Relaxed structures from a DFT study of the gas-phase ligand exchange Si(CH3)3(N(CH3)2) + SiH2Cl2 → SiCl(CH3)2(N(CH3)2) + SiH2ClCH3

They can include metastable forms and fragments. Learned potentials proposed many of the starting structures.

The reactants' complex (5 C, 2 Cl, 17 H, 1 N and 2 Si atoms, singlet), relaxed in ωB97X-D3(BJ):
27
pbc="F F F"
C 1.182 -1.574 -0.438
H 1.656 -1.134 -1.325
H 0.467 -2.352 -0.76
H 1.966 -2.058 0.165
N 0.53 -0.521 0.356
C 0.049 -1.089 1.626
H 0.908 -1.385 2.252
H -0.536 -0.342 2.18
H -0.581 -1.979 1.465
Si -0.82 0.277 -0.539
C -2.358 -0.77 -0.317
H -3.157 -0.368 -0.962
H -2.191 -1.817 -0.618
H -2.734 -0.765 0.717
C -1.132 1.971 0.165
H -1.341 1.944 1.245
H -0.288 2.654 -0.007
H -2.02 2.394 -0.334
C -0.454 0.342 -2.365
H -0.401 -0.666 -2.805
H -1.29 0.869 -2.855
H 0.472 0.88 -2.602
Cl 2.417 1.598 -0.782
Si 2.183 0.888 1.147
H 2.767 -0.441 1.392
H 1.028 1.412 1.886
Cl 3.677 2.032 2.113
